Relaxed crystal structures

LiTiCoGe (F-43m), relaxed in r2SCAN:
{"group": "F-43m", "cell": {"a": 5.785}, "sites": [["Ge", "4a", 0, 0, 0], ["Ti", "4b", 0.5, 0.5, 0.5], ["Co", "4c", 0.25, 0.25, 0.25], ["Li", "4d", 0.75, 0.75, 0.75]]}

Li8Ti5Mn3Co8Ge8 (I-43m), relaxed in r2SCAN:
{"group": "I-43m", "cell": {"a": 11.571}, "sites": [["Mn", "12d", 0.25, 0.5, 0], ["Ti", "12e", 0.2502, 0, 0], ["Ti", "8c", 0.2505, 0.2505, 0.2505], ["Ge", "2a", 0, 0, 0], ["Ge", "6b", 0, 0.5, 0.5], ["Ge", "24g", 0.2492, 0.2492, 0.001], ["Co", "8c", 0.1256, 0.1256, 0.1256], ["Co", "24g", 0.3754, 0.3754, 0.1289], ["Li", "8c", 0.3751, 0.3751, 0.3751], ["Li", "24g", 0.1255, 0.1255, 0.3807]]}
